Relaxed structures: Im-3 IrP3(100) on I-4 Cu2ZnSnS4(001)

1 cell of IrP3(100) on 2 of Cu2ZnSnS4(001), with [001] along [110]; the film is strained by −4.9% and −4.9% in the plane and +2.9% along its normal. The learned potential PET-MAD placed the film on the substrate, for up to three pairs of terminations. DFT then relaxed up to 6 Å on each side of the interface, with the rest of the substrate held and the rest of the film rigid, and the same atoms of each slab alone.

The interface (20 Cu, 24 Ir, 72 P, 40 S, 10 Sn and 10 Zn atoms), relaxed in r2SCAN+rVV10:
176
Lattice="5.3958 5.3958 0 -5.3958 5.3958 0 0 0 64.8" pbc="T T F"
Sn -2.011 4.812 6.845
Cu -0.123 2.827 7.764
S 1.45 4.235 7.963
S 3.944 6.588 7.964
S -1.204 6.821 8.046
S -4.053 4.078 8.065
Zn 2.673 2.724 9.136
Cu 0.039 0.102 9.236
Zn 2.616 7.963 9.22
Cu -0.026 5.345 9.297
S 4.023 4.155 10.581
S -3.949 6.685 10.635
S -1.45 4.073 10.651
S 1.371 6.588 10.67
Sn 0.007 2.693 11.977
Cu -2.689 5.389 12.019
Cu 2.738 5.356 12.013
Sn -0.009 8.102 11.961
S -3.968 4.091 13.411
S 1.427 4.091 13.411
S -1.427 6.701 13.411
S 3.968 6.701 13.411
Zn 0 0 14.711
Cu -2.698 2.698 14.711
Cu 2.698 2.698 14.711
Zn 0 5.396 14.711
S 1.305 1.427 16.011
S -1.305 3.968 16.011
S 1.305 6.823 16.011
S -1.305 9.364 16.011
Cu 0 2.698 17.403
Sn -2.698 5.396 17.403
Sn 2.698 5.396 17.403
Cu 0 8.094 17.403
S -1.27 1.393 18.796
S 1.27 4.003 18.796
S -1.27 6.789 18.796
S 1.27 9.399 18.796
Cu 0 0 20.096
Zn -2.698 2.698 20.096
Zn 2.698 2.698 20.096
Cu 0 5.396 20.096
S -1.393 4.125 21.395
S 4.003 4.125 21.395
S -4.003 6.666 21.395
S 1.393 6.666 21.395
Sn 0 2.698 22.788
Cu -2.698 5.396 22.788
Cu 2.698 5.396 22.788
Sn 0 8.094 22.788
S -3.968 4.091 24.18
S 1.427 4.091 24.18
S -1.427 6.701 24.18
S 3.968 6.701 24.18
Zn 0 0 25.48
Cu -2.698 2.698 25.48
Cu 2.698 2.698 25.48
Zn 0 5.396 25.48
S 1.305 1.427 26.78
S -1.305 3.968 26.78
S 1.305 6.823 26.78
S -1.305 9.364 26.78
Cu 0.002 8.095 28.077
Cu 0.002 2.7 28.222
Sn -2.697 5.397 28.201
Sn 2.699 5.397 28.161
S -1.183 6.836 29.497
S 1.184 9.357 29.497
S -1.34 1.384 29.616
S 1.34 4.018 29.617
Cu 0.133 5.553 30.863
Zn 2.44 7.99 30.894
Zn -2.438 8.204 30.894
Cu -0.132 10.641 30.863
S -1.517 4.221 31.747
S -3.882 6.581 31.747
S 4.016 4.172 32.43
S 1.379 6.632 32.431
Sn 0.003 2.708 32.834
Cu -2.697 5.404 33.216
P 0.855 7.258 34.401
P -0.851 8.948 34.401
P -0.831 1.872 34.987
P 0.836 3.544 34.987
P -1.975 4.686 35.24
P -3.416 6.126 35.24
Ir 2.754 2.764 35.986
Ir 5.342 5.349 35.986
Ir 0.058 5.463 35.986
Ir 2.647 8.048 35.986
P 3.45 4.656 36.986
P 1.951 6.156 36.985
P -0.79 7.312 36.972
P 0.795 8.896 36.972
P 0.042 1.127 38.011
P -1.577 2.747 38.011
P 1.582 2.669 38.011
P -0.037 4.289 38.011
P 3.459 4.648 39.232
P 1.943 6.164 39.231
P -0.794 7.308 39.159
P 0.799 8.9 39.159
Ir 0.004 0.009 40.117
Ir -2.696 2.709 40.114
Ir 2.7 2.706 40.116
Ir 0.002 5.406 40.114
P -1.937 4.649 41.042
P -3.451 6.162 41.04
P -0.79 1.914 41.081
P 0.795 3.504 41.078
P 0.051 6.534 42.178
P -1.57 8.133 42.177
P 1.575 8.076 42.178
P -0.048 9.673 42.179
P -0.789 1.914 43.272
P 0.795 3.507 43.27
P -1.938 4.649 43.316
P -3.453 6.163 43.318
Ir 0.003 0.01 44.242
Ir -2.696 2.706 44.243
Ir 2.699 2.709 44.242
Ir 0.004 5.405 44.244
P 3.459 4.649 45.169
P 1.944 6.162 45.167
P -0.79 7.309 45.208
P 0.795 8.9 45.206
P 0.051 1.138 46.306
P -1.57 2.737 46.305
P 1.575 2.68 46.306
P -0.048 4.277 46.306
P 3.458 4.649 47.444
P 1.943 6.162 47.445
P -0.789 7.31 47.399
P 0.795 8.903 47.398
Ir 0.004 0.009 48.371
Ir -2.696 2.709 48.369
Ir 2.7 2.706 48.37
Ir 0.002 5.406 48.369
P -0.79 1.914 49.335
P 0.795 3.504 49.333
P -1.937 4.649 49.296
P -3.451 6.162 49.295
P 0.051 6.534 50.433
P -1.57 8.133 50.432
P 1.575 8.076 50.433
P -0.048 9.673 50.433
P -0.789 1.914 51.527
P 0.795 3.507 51.525
P -1.938 4.649 51.571
P -3.453 6.163 51.573
Ir 0.003 0.01 52.496
Ir -2.696 2.706 52.498
Ir 2.699 2.709 52.496
Ir 0.004 5.405 52.499
P 3.457 4.649 53.382
P 1.944 6.164 53.381
P -0.793 7.311 53.452
P 0.796 8.899 53.45
P 0.051 1.132 54.59
P 1.581 2.667 54.593
P -1.572 2.753 54.592
P -0.041 4.286 54.594
P 3.45 4.659 55.621
P 1.953 6.154 55.621
P -0.768 7.335 55.633
P 0.778 8.881 55.63
Ir 2.745 2.749 56.597
Ir 5.361 5.367 56.595
Ir 0.043 5.452 56.597
Ir 2.66 8.066 56.595
P -1.984 4.7 57.302
P -3.403 6.118 57.294
P -0.734 1.972 57.47
P 0.749 3.455 57.48
P 0.792 7.321 58.031
P -0.778 8.891 58.033

The strained slab of Im-3 IrP3(100) alone (24 Ir and 72 P atoms), relaxed in r2SCAN+rVV10:
96
Lattice="5.3958 5.3958 0 -5.3958 5.3958 0 0 0 38.4" pbc="T T F"
P 0.763 7.351 7.446
P -0.75 8.864 7.447
P -0.739 1.967 7.946
P 0.751 3.457 7.945
P -1.988 4.705 8.092
P -3.397 6.115 8.088
Ir 0.043 5.458 8.863
Ir -2.644 8.145 8.863
Ir 2.656 8.07 8.863
Ir -0.032 10.757 8.863
P 3.453 4.66 9.852
P 1.955 6.159 9.852
P -0.778 7.324 9.861
P 0.79 8.892 9.861
P 0.044 1.132 10.908
P -1.574 2.748 10.907
P 1.586 2.675 10.907
P -0.032 4.292 10.907
P 3.463 4.65 12.112
P 1.945 6.169 12.112
P -0.788 7.314 12.058
P 0.8 8.902 12.058
Ir 0.007 0.013 13.012
Ir -2.693 2.713 13.009
Ir 2.704 2.71 13.011
Ir 0.006 5.41 13.009
P -1.933 4.653 13.937
P -3.448 6.166 13.935
P -0.787 1.917 13.976
P 0.798 3.508 13.973
P 0.055 6.538 15.074
P -1.567 8.137 15.072
P 1.578 8.079 15.073
P -0.045 9.677 15.074
P -0.785 1.918 16.167
P 0.799 3.511 16.165
P -1.934 4.653 16.211
P -3.45 6.166 16.213
Ir 0.006 0.014 17.137
Ir -2.692 2.71 17.138
Ir 2.703 2.713 17.137
Ir 0.007 5.409 17.139
P 3.463 4.653 18.064
P 1.948 6.166 18.063
P -0.787 7.313 18.103
P 0.798 8.903 18.101
P 0.055 1.142 19.201
P -1.567 2.741 19.2
P 1.578 2.684 19.201
P -0.045 4.281 19.201
P 3.462 4.653 20.339
P 1.946 6.166 20.34
P -0.785 7.314 20.294
P 0.799 8.907 20.293
Ir 0.007 0.013 21.267
Ir -2.693 2.713 21.264
Ir 2.704 2.71 21.266
Ir 0.006 5.41 21.264
P -0.787 1.917 22.23
P 0.798 3.508 22.228
P -1.933 4.653 22.191
P -3.448 6.166 22.19
P 0.055 6.538 23.328
P -1.567 8.137 23.327
P 1.578 8.079 23.328
P -0.045 9.677 23.329
P -0.785 1.918 24.422
P 0.799 3.511 24.42
P -1.934 4.653 24.466
P -3.45 6.166 24.468
Ir 0.006 0.014 25.391
Ir -2.692 2.71 25.393
Ir 2.703 2.713 25.391
Ir 0.007 5.409 25.394
P 3.461 4.653 26.277
P 1.947 6.168 26.276
P -0.79 7.315 26.347
P 0.8 8.903 26.345
P 0.054 1.136 27.485
P 1.585 2.671 27.488
P -1.569 2.756 27.487
P -0.037 4.29 27.49
P 3.453 4.663 28.516
P 1.957 6.157 28.516
P -0.765 7.339 28.528
P 0.782 8.885 28.525
Ir 2.749 2.753 29.492
Ir 5.364 5.371 29.49
Ir 0.047 5.455 29.492
Ir 2.664 8.07 29.49
P -1.981 4.704 30.197
P -3.399 6.121 30.189
P -0.731 1.975 30.365
P 0.752 3.459 30.375
P 0.796 7.325 30.926
P -0.775 8.894 30.928

The interface (20 Cu, 24 Ir, 72 P, 40 S, 10 Sn and 10 Zn atoms), relaxed in r2SCAN+rVV10:
176
Lattice="5.3958 5.3958 0 -5.3958 5.3958 0 0 0 64" pbc="T T F"
Cu 2.668 2.717 6.606
Zn 0.033 10.752 6.778
S -1.291 3.991 7.166
S 1.276 6.786 7.161
S 1.306 1.464 7.561
S -1.312 9.31 7.557
Sn 2.458 5.595 8.744
Cu -0.228 2.874 8.778
Sn -2.445 5.202 8.753
Cu 0.237 7.917 8.775
S -1.304 1.371 10.149
S 1.247 4.002 10.147
S 1.303 9.428 10.145
S -1.238 6.794 10.153
Zn 2.698 2.699 11.427
Cu 5.391 5.397 11.439
Zn -2.701 2.701 11.456
Cu 0.001 5.392 11.47
S -1.393 4.125 12.746
S 4.003 4.125 12.746
S -4.003 6.666 12.746
S 1.393 6.666 12.746
Sn 0 2.698 14.138
Cu -2.698 5.396 14.138
Cu 2.698 5.396 14.138
Sn 0 8.094 14.138
S -3.968 4.091 15.531
S 1.427 4.091 15.531
S -1.427 6.701 15.531
S 3.968 6.701 15.531
Zn 0 0 16.831
Cu -2.698 2.698 16.831
Cu 2.698 2.698 16.831
Zn 0 5.396 16.831
S 1.305 1.427 18.131
S -1.305 3.968 18.131
S 1.305 6.823 18.131
S -1.305 9.364 18.131
Cu 0 2.698 19.523
Sn -2.698 5.396 19.523
Sn 2.698 5.396 19.523
Cu 0 8.094 19.523
S -1.27 1.393 20.915
S 1.27 4.003 20.915
S -1.27 6.789 20.915
S 1.27 9.399 20.915
Cu 0 0 22.215
Zn -2.698 2.698 22.215
Zn 2.698 2.698 22.215
Cu 0 5.396 22.215
S -1.393 4.125 23.515
S 4.003 4.125 23.515
S -4.003 6.666 23.515
S 1.393 6.666 23.515
Sn 0 2.698 24.907
Cu -2.698 5.396 24.907
Cu 2.698 5.396 24.907
Sn 0 8.094 24.907
S -3.968 4.091 26.3
S 1.427 4.091 26.3
S -1.427 6.701 26.3
S 3.968 6.701 26.3
Zn -0.01 0.018 27.605
Cu -2.693 2.7 27.631
Cu 2.678 2.688 27.568
Zn 0.036 5.397 27.654
S -1.313 9.331 28.797
S 1.207 1.523 28.885
S -1.271 3.949 28.949
S 1.43 6.735 28.947
Cu 0.02 8.04 30.06
Sn -2.707 5.501 30.2
Cu -0.024 2.704 30.496
Sn 2.793 5.241 30.521
S 1.079 9.613 31.421
S -1.481 7.062 31.505
S -1.25 1.57 32.073
S 1.08 3.958 32.074
Zn -2.886 3.07 32.697
Cu -0.293 5.645 32.721
P 0.756 7.306 33.881
P -0.8 8.926 33.865
P 0.95 3.473 34.248
P -0.735 1.786 34.274
P -1.871 4.637 34.401
P -3.341 6.078 34.584
Ir 0.132 5.376 35.376
Ir 2.753 8.009 35.373
Ir -2.593 8.084 35.378
Ir 0.049 10.721 35.38
P -0.715 7.255 36.347
P 0.871 8.84 36.341
P 3.532 4.599 36.363
P 2.031 6.106 36.35
P 0.114 1.082 37.418
P 1.651 2.622 37.415
P -1.504 2.696 37.407
P 0.038 4.238 37.406
P -0.72 7.259 38.547
P 0.871 8.851 38.545
P 3.531 4.599 38.618
P 2.015 6.117 38.61
Ir -2.624 2.661 39.507
Ir -5.319 5.357 39.51
Ir 0.075 5.358 39.507
Ir -2.623 8.054 39.509
P -1.864 4.601 40.434
P -3.379 6.114 40.433
P -0.718 1.865 40.473
P 0.867 3.456 40.471
P 0.124 6.486 41.571
P 1.647 8.028 41.571
P -1.498 8.085 41.57
P 0.024 9.625 41.572
P -0.717 1.866 42.665
P 0.868 3.459 42.663
P -1.865 4.601 42.709
P -3.381 6.114 42.711
Ir -2.623 2.658 43.636
Ir -5.321 5.358 43.634
Ir 0.077 5.357 43.637
Ir -2.624 8.057 43.634
P 3.532 4.601 44.562
P 2.017 6.114 44.56
P -0.718 7.261 44.601
P 0.867 8.851 44.599
P 0.124 1.09 45.699
P 1.647 2.632 45.698
P -1.498 2.689 45.698
P 0.024 4.229 45.699
P 3.531 4.601 46.836
P 2.015 6.114 46.838
P -0.717 7.261 46.792
P 0.868 8.855 46.791
Ir -2.624 2.661 47.762
Ir -5.319 5.357 47.764
Ir 0.075 5.358 47.762
Ir -2.623 8.054 47.763
P -0.718 1.865 48.728
P 0.867 3.456 48.726
P -1.864 4.601 48.689
P -3.379 6.114 48.688
P 0.124 6.486 49.826
P 1.647 8.028 49.826
P -1.498 8.085 49.825
P 0.024 9.625 49.826
P -0.717 1.866 50.919
P 0.868 3.459 50.918
P -1.865 4.601 50.964
P -3.381 6.114 50.965
Ir -2.623 2.658 51.891
Ir -5.321 5.358 51.889
Ir 0.077 5.357 51.892
Ir -2.624 8.057 51.889
P 3.53 4.601 52.774
P 2.016 6.116 52.774
P -0.721 7.263 52.844
P 0.869 8.851 52.843
P 0.123 1.084 53.983
P 1.654 2.619 53.986
P -1.5 2.704 53.985
P 0.032 4.238 53.987
P 3.522 4.611 55.013
P 2.026 6.106 55.013
P -0.696 7.287 55.025
P 0.851 8.833 55.023
Ir 0.116 5.403 55.99
Ir 2.733 8.018 55.988
Ir -2.578 8.097 55.99
Ir 0.038 10.715 55.987
P -1.912 4.652 56.694
P -3.33 6.069 56.686
P -0.662 1.923 56.863
P 0.821 3.407 56.873
P 0.865 7.273 57.424
P -0.706 8.842 57.425
